Relaxed structures from a DFT study of the midpoint of the slip by 1/6[11-2] on (111) in a random fcc Au0.917Sn0.083 alloy

They can include metastable forms and reference structures, such as a clean host or a free molecule. Learned potentials proposed many of the starting structures, and made any amorphous part.

The alloy (Au66Sn6), relaxed in r2SCAN with the slip held at 50% of its length:
72
Lattice="8.8248 -5.095 0 0 10.19 0 -0.7354 0.4246 14.4999" pbc="T T T"
Sn 8.047 3.96 1.137
Au 2.236 -1.278 1.347
Au 3.721 1.299 1.339
Au 6.638 1.291 1.285
Au 5.094 3.898 1.345
Au 0.779 6.32 1.338
Au 6.541 -3.749 1.394
Au 8.12 -1.309 1.386
Au 5.133 -1.21 1.356
Au 0.815 1.244 1.378
Au 2.221 3.792 1.373
Au 3.655 6.413 1.384
Au 6.614 -0.433 3.743
Sn 8.1 2.117 3.706
Au 5.141 2.152 3.708
Au 8.111 -3.002 3.75
Au 5.135 -2.942 3.778
Au 0.766 -0.43 3.779
Au 3.686 -0.402 3.755
Au 2.228 2.117 3.767
Au 0.763 4.635 3.774
Au 3.67 4.691 3.773
Au 6.611 4.689 3.751
Au 2.218 7.223 3.765
Au 6.614 -2.167 6.128
Au 2.219 0.421 6.149
Au 5.138 0.454 6.128
Au 3.69 2.972 6.137
Au 6.602 2.989 6.145
Au 5.144 5.512 6.141
Au 3.668 8.068 6.139
Au 0.767 2.917 6.161
Au 2.235 5.508 6.178
Au 8.089 5.511 6.154
Au 0.743 8.069 6.172
Sn 8.114 0.313 6.297
Au 0.756 1.229 8.539
Au 3.67 1.284 8.542
Au 5.125 3.843 8.544
Au 8.074 3.833 8.547
Au 6.621 6.335 8.541
Au 2.194 8.907 8.544
Sn 5.126 -1.289 8.573
Au 8.111 -1.349 8.618
Au 6.585 1.34 8.566
Au 2.229 3.798 8.554
Au 3.672 6.348 8.556
Au 0.745 6.389 8.588
Au 8.098 -3.016 10.935
Au 2.203 2.095 10.948
Au 5.096 2.144 10.942
Au 8.064 2.142 10.947
Au 6.596 4.658 10.926
Au 0.755 9.722 10.919
Au 3.646 -0.425 10.972
Au 6.587 -0.386 10.957
Sn 0.743 4.69 10.994
Au 3.679 4.669 10.97
Au 2.223 7.219 10.977
Au 5.145 7.207 10.976
Au -0.671 0.437 13.244
Au 5.113 0.43 13.343
Au 6.596 2.963 13.289
Au 5.104 5.538 13.349
Sn 6.612 -2.129 13.415
Au 2.219 0.417 13.377
Au 8.06 0.431 13.4
Au 0.804 2.938 13.394
Au 3.696 2.983 13.378
Au 2.191 5.521 13.436
Au 0.722 8.052 13.358
Au 3.614 8.082 13.39

The alloy (Au66Sn6), relaxed in r2SCAN with the slip held at 50% of its length:
72
Lattice="8.8248 -5.095 0 0 10.19 0 0 -0.8492 14.4864" pbc="T T T"
Au 7.312 0.865 1.162
Au 1.518 5.915 1.164
Sn 0.01 8.566 1.248
Au 7.335 -4.186 1.329
Au 2.948 -1.695 1.284
Au 5.853 -1.645 1.285
Au 1.501 0.899 1.314
Au 4.391 0.868 1.256
Au 0.019 3.4 1.27
Au 2.971 3.411 1.27
Au 5.88 3.407 1.278
Au 4.437 5.962 1.28
Sn -0.001 5.937 3.586
Au 7.344 -1.746 3.742
Au 5.898 0.869 3.69
Au 1.508 3.33 3.75
Au 4.42 3.406 3.739
Au 2.922 5.933 3.696
Au 4.419 -1.698 3.752
Au 2.998 0.844 3.762
Au 0.013 0.865 3.793
Au 7.346 3.463 3.771
Au 5.849 5.95 3.769
Au 1.502 8.546 3.774
Au 5.878 -0.82 6.116
Au 4.452 1.697 6.126
Au 7.362 1.713 6.133
Au 2.967 4.237 6.14
Au 1.465 6.793 6.123
Au 4.369 6.78 6.113
Au 7.32 -3.443 6.165
Au 2.958 -0.859 6.159
Au 1.521 1.645 6.165
Sn 0.02 4.159 6.236
Au 5.876 4.231 6.152
Au 0.009 9.339 6.174
Au 4.4 0.012 8.537
Au 2.977 2.531 8.519
Au 8.816 2.543 8.545
Au 5.87 2.562 8.544
Au 4.409 5.081 8.534
Au 2.909 7.633 8.539
Sn 5.846 -2.553 8.552
Au 1.487 -0.039 8.552
Au 7.32 0.051 8.56
Au 0.024 2.484 8.591
Au 1.482 5.112 8.561
Au 7.367 5.06 8.555
Au 7.314 -1.673 10.937
Au 2.935 0.833 10.946
Au 5.834 0.871 10.94
Au 8.797 0.858 10.933
Sn 1.493 3.398 10.937
Au 4.434 3.4 10.942
Au 7.346 3.382 10.929
Au 2.965 5.961 10.946
Au 1.461 8.47 10.941
Au 4.366 -1.686 10.957
Au 0.008 0.794 10.959
Au 5.881 5.921 10.961
Au 5.826 -0.827 13.315
Au 7.345 1.695 13.289
Au 0.001 4.229 13.32
Au 2.993 4.25 13.34
Au 1.467 6.796 13.307
Sn 7.312 -3.397 13.37
Au 2.919 -0.845 13.358
Au 1.513 1.682 13.368
Au 4.425 1.707 13.355
Au 5.888 4.224 13.366
Au 4.369 6.806 13.362
Au 0.002 9.344 13.351

The alloy (Au66Sn6), relaxed in r2SCAN with the slip held at 50% of its length:
72
Lattice="8.8248 -5.095 0 0 10.19 0 0.7354 0.4246 14.5012" pbc="T T T"
Sn 8.832 3.511 1.085
Au 5.852 -1.69 1.247
Au 4.402 0.859 1.218
Au 7.328 0.854 1.24
Au 5.871 3.41 1.238
Au 2.946 8.509 1.224
Au 8.856 -1.673 1.293
Au 1.498 0.883 1.265
Au 2.963 3.411 1.263
Au 1.503 5.952 1.252
Au 4.428 5.954 1.257
Au 7.346 5.978 1.279
Au 7.281 -0.894 3.637
Au 4.386 -0.839 3.631
Au 2.945 1.738 3.638
Au 5.813 1.674 3.632
Au 4.458 4.26 3.645
Au 3.01 6.826 3.641
Au 8.864 -3.361 3.668
Sn 8.759 1.642 3.653
Au 7.389 4.236 3.667
Au 1.526 4.284 3.687
Au 5.929 6.767 3.665
Au 1.506 9.366 3.664
Au 5.131 -2.132 6.075
Au 8.068 -2.133 6.114
Au 0.713 0.405 6.122
Au 3.65 0.426 6.093
Au 6.564 0.417 6.128
Au 2.22 2.916 6.127
Au 5.143 2.959 6.109
Au 8.075 2.956 6.135
Au 3.746 5.524 6.116
Au 6.63 5.499 6.125
Au 2.238 8.094 6.135
Sn 0.844 5.446 6.301
Au 8.108 -3.865 8.522
Au 3.672 -1.269 8.525
Sn 6.584 -1.297 8.548
Au 2.218 1.232 8.512
Au 5.112 1.298 8.531
Au 8.042 1.329 8.538
Au 3.694 3.813 8.517
Au 6.601 3.833 8.527
Au 5.163 6.348 8.53
Au 0.739 8.91 8.527
Au 0.733 3.752 8.592
Au 2.24 6.394 8.576
Au 2.207 -0.459 10.912
Au 8.046 -0.381 10.944
Au 0.751 2.079 10.916
Au 3.658 2.112 10.935
Au 6.562 2.141 10.933
Au 8.078 4.64 10.903
Au 5.164 4.669 10.942
Au 0.695 7.227 10.93
Au 3.712 7.222 10.943
Au 6.636 -2.997 10.957
Au 5.109 -0.411 10.955
Sn 2.218 4.686 10.954
Au 5.12 -2.125 13.347
Au 0.734 0.449 13.253
Au 3.663 0.431 13.328
Au 6.583 0.444 13.338
Au 8.06 2.949 13.299
Au 5.146 2.975 13.35
Au 6.606 5.494 13.337
Au 2.216 8.052 13.294
Sn 8.078 -2.114 13.375
Au 2.242 2.968 13.383
Au 0.738 5.525 13.373
Au 3.699 5.52 13.38

The alloy (Au66Sn6), relaxed in r2SCAN with the slip held at 50% of its length:
72
Lattice="8.8248 -5.095 0 0 10.19 0 -0.7354 0.4246 14.4945" pbc="T T T"
Sn -0.002 8.595 1.072
Au 2.96 -1.687 1.218
Au 4.42 0.857 1.221
Au 7.334 0.873 1.229
Au 2.964 3.406 1.248
Au 5.862 3.419 1.207
Au 1.489 5.936 1.228
Au 7.337 -4.205 1.27
Au 5.861 -1.671 1.255
Au 1.508 0.871 1.266
Au 0.026 3.409 1.279
Au 4.416 5.963 1.25
Au 5.892 -3.377 3.643
Au 7.338 -0.85 3.629
Au 1.481 -0.847 3.64
Au 4.394 -0.846 3.632
Au 2.97 1.695 3.616
Au 5.857 1.71 3.619
Au 4.444 4.252 3.619
Au 7.349 4.271 3.636
Au 2.961 6.787 3.629
Au 0.018 1.707 3.656
Au 1.516 4.23 3.657
Sn -0.003 6.776 3.667
Au 7.361 -2.566 6.037
Au 2.904 -0.012 6.024
Au 5.864 0.005 6.016
Au 1.547 2.493 6.025
Au 4.429 2.526 6.036
Au 7.311 2.582 6.037
Au 3.009 5.065 6.026
Au 5.877 5.122 6.031
Au 4.398 7.645 6.005
Au -0.027 10.198 6.049
Au 1.47 7.644 6.069
Sn 0.054 4.96 6.242
Sn 5.107 -1.282 8.507
Au 0.752 1.263 8.496
Au 3.643 1.28 8.506
Au 6.573 1.31 8.505
Au 2.268 3.803 8.516
Au 5.165 3.825 8.493
Au 8.085 3.804 8.511
Au 6.652 6.317 8.513
Au 3.692 6.35 8.488
Au 2.157 8.934 8.523
Au 8.068 -1.335 8.63
Au 0.745 6.398 8.562
Au 8.096 -3.032 10.922
Au 3.639 -0.418 10.918
Au 6.579 -0.384 10.948
Au 2.18 2.112 10.931
Au 5.088 2.132 10.902
Au 8.046 2.128 10.92
Au 6.599 4.634 10.904
Sn 0.772 4.697 10.935
Au 3.703 4.679 10.918
Au 2.247 7.234 10.926
Au 5.166 7.203 10.928
Au 0.722 9.735 10.916
Au 8.087 -4.642 13.261
Au 2.198 0.429 13.316
Au 5.108 0.437 13.316
Au 6.584 2.937 13.278
Au 3.672 2.97 13.324
Au 5.131 5.5 13.317
Au 0.75 8.055 13.287
Au 3.656 8.072 13.329
Sn 6.607 -2.115 13.372
Au 8.09 0.425 13.354
Au 0.772 2.97 13.374
Au 2.23 5.529 13.361

The alloy (Au66Sn6), relaxed in r2SCAN with the slip held at 50% of its length:
72
Lattice="8.8248 -5.095 0 0 10.19 0 0 -0.8492 14.4927" pbc="T T T"
Sn 0.008 8.609 1.064
Au 7.333 -4.202 1.221
Au 2.965 -1.69 1.23
Au 5.872 -1.675 1.246
Au 1.505 0.89 1.218
Au 4.418 0.857 1.239
Au 7.337 0.864 1.237
Au 0.018 3.413 1.241
Au 2.951 3.402 1.238
Au 5.862 3.411 1.218
Au 1.486 5.937 1.224
Au 4.419 5.952 1.24
Au 5.888 -3.391 3.614
Au 7.342 -0.858 3.637
Au 1.498 -0.83 3.615
Au 4.423 -0.839 3.633
Au 0.012 1.7 3.606
Au 2.954 1.702 3.617
Au 5.862 1.709 3.631
Au 1.497 4.228 3.641
Au 4.418 4.254 3.611
Au 7.35 4.26 3.608
Au 2.966 6.798 3.617
Sn 0.009 6.777 3.672
Au 4.42 -2.557 5.993
Au 7.346 -2.595 5.999
Au 0.007 -0.016 5.989
Au 2.977 -0.008 5.997
Au 1.489 2.496 6.007
Au 4.405 2.555 5.999
Au 7.337 2.572 6.043
Au 2.95 5.095 6.019
Au 5.863 5.086 5.983
Au 1.506 7.657 6.048
Au 5.883 0.026 6.052
Sn 0.013 4.972 6.273
Au 7.327 -4.306 8.363
Au 2.96 -1.71 8.431
Au 1.528 0.761 8.353
Au 4.418 0.906 8.437
Au 2.939 3.398 8.401
Au 5.844 3.435 8.407
Au 4.383 5.926 8.413
Au 0 8.51 8.416
Sn 5.862 -1.692 8.459
Au 7.325 0.941 8.525
Au 1.466 5.985 8.509
Au 0.029 3.228 8.558
Au 0.006 0.798 10.79
Au 4.372 -1.691 10.945
Au 7.279 -1.624 10.941
Au 2.9 0.799 10.893
Au 8.808 0.846 10.948
Sn 1.523 3.412 10.941
Au 4.42 3.413 10.891
Au 7.34 3.36 10.856
Au 5.919 5.917 10.884
Au 3.007 5.96 10.936
Au 1.467 8.435 10.878
Au 5.794 0.904 10.961
Au 8.823 4.28 13.198
Sn 7.334 -3.397 13.298
Au 2.929 -0.854 13.327
Au 5.84 -0.823 13.343
Au 8.822 -0.843 13.343
Au 1.489 1.693 13.306
Au 4.386 1.698 13.343
Au 7.328 1.681 13.292
Au 5.87 4.205 13.294
Au 1.502 6.786 13.29
Au 4.412 6.793 13.341
Au 2.974 4.254 13.363

The alloy (Au66Sn6), relaxed in r2SCAN with the slip held at 50% of its length:
72
Lattice="8.8248 -5.095 0 0 10.19 0 0.7354 0.4246 14.5049" pbc="T T T"
Sn 8.825 3.517 1.022
Au 5.851 -1.679 1.237
Au 8.828 -1.696 1.212
Au 7.339 0.85 1.194
Au 1.508 0.897 1.234
Au 4.425 0.866 1.218
Au 2.97 3.412 1.229
Au 5.875 3.412 1.214
Au 1.499 5.927 1.18
Au 4.421 5.963 1.223
Au 2.95 8.517 1.212
Au 7.333 5.974 1.262
Au 8.838 -3.395 3.622
Au 7.348 -0.863 3.605
Au 4.413 -0.837 3.62
Au 2.962 1.702 3.616
Au 5.867 1.706 3.605
Sn 8.836 1.702 3.589
Au 1.498 4.222 3.611
Au 4.423 4.252 3.608
Au 7.347 4.256 3.639
Au 2.962 6.79 3.587
Au 5.88 6.801 3.631
Au 1.494 9.364 3.62
Au 7.34 -2.586 6.009
Au 2.952 0.001 6.008
Au 5.867 0.019 6.009
Au 1.505 2.499 6.009
Au 4.426 2.541 5.999
Au 7.347 2.56 6.028
Au 2.974 5.082 6.004
Au 5.876 5.086 6.004
Au 8.831 5.094 6.018
Au 4.395 7.639 5.984
Au 1.488 7.653 6.006
Sn 8.847 -0.114 6.165
Sn 5.842 -1.716 8.441
Au 1.48 0.819 8.401
Au 4.397 0.866 8.437
Au 7.32 0.897 8.446
Au 2.977 3.371 8.394
Au 5.874 3.399 8.412
Au 8.814 3.399 8.409
Au 4.408 5.911 8.4
Au 7.346 5.904 8.396
Au 1.498 5.975 8.427
Au 2.923 8.503 8.397
Au 8.852 -1.755 8.495
Au 8.773 -3.435 10.789
Au 7.295 -0.848 10.841
Au 2.917 1.697 10.842
Au 8.817 1.691 10.822
Au 4.459 4.229 10.833
Au 7.365 4.221 10.808
Sn 1.529 4.27 10.818
Au 2.97 6.82 10.81
Au 5.841 6.75 10.839
Au 1.46 9.328 10.784
Au 4.363 -0.814 10.861
Au 5.869 1.714 10.852
Au 0.751 0.472 13.207
Au 5.098 -2.123 13.31
Sn 8.039 -2.148 13.338
Au 3.664 0.447 13.328
Au 6.573 0.416 13.308
Au 8.047 2.922 13.26
Au 2.268 3.012 13.34
Au 5.147 2.966 13.329
Au 0.754 5.518 13.309
Au 3.729 5.545 13.317
Au 6.612 5.473 13.305
Au 2.205 8.067 13.252
